Relaxed surfaces of HfNiW3O12 (R-3)

Miller indices refer to the conventional cell with roughly a = 9.5 Å, c = 24.5 Å. A slab's termination, or an adsorbate's site, needn't be the most stable one. Unless it was free, the lattice is the bulk crystal's, which may come from another functional.

A (0001) slab with OH added as an adsorbate (1 H, 2 Hf, 2 Ni, 25 O and 6 W atoms, net moment 5 μB), relaxed in r2SCAN with the first 17 atoms held:
36
Lattice="9.4059 0 0 -4.7029 8.1457 0 0 0 21.958" pbc="T T F"
O 4.585 0.841 6.312
O 6.385 3.55 6.312
O 3.139 3.754 6.312
Ni 0 0 6.46
O 1.787 0.301 6.803
O 8.252 1.397 6.803
O 4.07 6.448 6.803
W 3.445 0.392 7.498
W 7.344 2.788 7.498
W 3.32 4.966 7.498
O -0.93 4.035 8.14
O 1.673 5.323 8.14
O -0.744 6.933 8.14
O 3.535 1.547 8.882
O 6.299 2.287 8.882
O 4.276 4.311 8.882
Hf 0 5.43 9.311
Hf 4.708 2.706 10.144
O 0.451 3.792 10.521
O -1.556 5.844 10.612
O 1.177 6.567 10.6
O 5.439 1.189 11.3
O 3.048 2.81 11.343
O 5.63 4.099 11.314
W -2.913 5.614 11.782
O -4.005 7.03 11.754
W 1.378 3.152 11.922
W 1.223 7.737 11.976
O 0.57 1.684 12.584
O 2.852 7.858 12.735
Ni 9.331 0.032 13.083
O 1.475 4.379 13.103
O 0.049 7.31 13.132
O -2.353 5.421 13.386
H -3.474 6.859 14.49
O -4.129 7.571 14.603

A (0001) slab (2 Hf, 2 Ni, 24 O and 6 W atoms, net moment 4 μB), relaxed in r2SCAN with the first 17 atoms held:
34
Lattice="9.4059 0 0 -4.7029 8.1457 0 0 0 21.958" pbc="T T F"
O 4.585 0.841 6.312
O 6.385 3.55 6.312
O 3.139 3.754 6.312
Ni 0 0 6.46
O 1.787 0.301 6.803
O 8.252 1.397 6.803
O 4.07 6.448 6.803
W 3.445 0.392 7.498
W 7.344 2.788 7.498
W 3.32 4.966 7.498
O -0.93 4.035 8.14
O 1.673 5.323 8.14
O -0.744 6.933 8.14
O 3.535 1.547 8.882
O 6.299 2.287 8.882
O 4.276 4.311 8.882
Hf 0 5.43 9.311
Hf 4.704 2.716 10.146
O 0.427 3.835 10.578
O -1.594 5.86 10.577
O 1.17 6.598 10.576
O 5.446 1.211 11.318
O 3.03 2.825 11.319
O 5.634 4.111 11.316
W 1.384 3.182 11.961
W -2.641 5.36 11.959
W 1.258 7.753 11.96
O 0.637 1.699 12.658
O -3.551 6.75 12.652
O 2.918 7.845 12.654
Ni 0 0.004 12.998
O 1.565 4.394 13.148
O -1.682 4.599 13.147
O 0.12 7.303 13.148

A (0001) slab (2 Hf, 2 Ni, 24 O and 6 W atoms, net moment 4 μB), relaxed in HSE06+D4 with the first 17 atoms held:
34
Lattice="9.4059 0 0 -4.7029 8.1457 0 0 0 21.958" pbc="T T F"
O 4.585 0.841 6.312
O 6.385 3.55 6.312
O 3.139 3.754 6.312
Ni 0 0 6.46
O 1.787 0.301 6.803
O 8.252 1.397 6.803
O 4.07 6.448 6.803
W 3.445 0.392 7.498
W 7.344 2.788 7.498
W 3.32 4.966 7.498
O -0.93 4.035 8.14
O 1.673 5.323 8.14
O -0.744 6.933 8.14
O 3.535 1.547 8.882
O 6.299 2.287 8.882
O 4.276 4.311 8.882
Hf 0 5.43 9.311
Hf 4.703 2.715 10.143
O 0.459 3.851 10.58
O -1.598 5.822 10.58
O 1.138 6.618 10.58
O 5.442 1.218 11.321
O 3.036 2.824 11.321
O 5.631 4.104 11.321
W 1.398 3.18 11.957
W -2.648 5.345 11.957
W 1.25 7.767 11.957
O 0.643 1.697 12.616
O -3.554 6.74 12.616
O 2.911 7.854 12.616
Ni 0 0 12.98
O 1.574 4.368 13.157
O -1.708 4.599 13.157
O 0.133 7.325 13.157

A (0001) slab with OH added as an adsorbate (1 H, 2 Hf, 2 Ni, 25 O and 6 W atoms, net moment 5 μB), relaxed in HSE06+D4 with the first 17 atoms held:
36
Lattice="9.4059 0 0 -4.7029 8.1457 0 0 0 21.958" pbc="T T F"
O 4.585 0.841 6.312
O 6.385 3.55 6.312
O 3.139 3.754 6.312
Ni 0 0 6.46
O 1.787 0.301 6.803
O 8.252 1.397 6.803
O 4.07 6.448 6.803
W 3.445 0.392 7.498
W 7.344 2.788 7.498
W 3.32 4.966 7.498
O -0.93 4.035 8.14
O 1.673 5.323 8.14
O -0.744 6.933 8.14
O 3.535 1.547 8.882
O 6.299 2.287 8.882
O 4.276 4.311 8.882
Hf 0 5.43 9.311
Hf 4.705 2.706 10.137
O 0.457 3.802 10.52
O -1.569 5.836 10.593
O 1.162 6.58 10.595
O 5.432 1.191 11.292
O 3.044 2.818 11.33
O 5.635 4.092 11.306
O -4.021 7.013 11.691
W -2.925 5.611 11.75
W 1.377 3.14 11.905
W 1.219 7.747 11.962
O 0.573 1.663 12.521
O 2.848 7.861 12.696
Ni 9.335 0.013 13.03
O 1.462 4.332 13.109
O 0.063 7.324 13.124
O -2.376 5.454 13.353
H -3.477 6.855 14.434
O -4.129 7.57 14.538
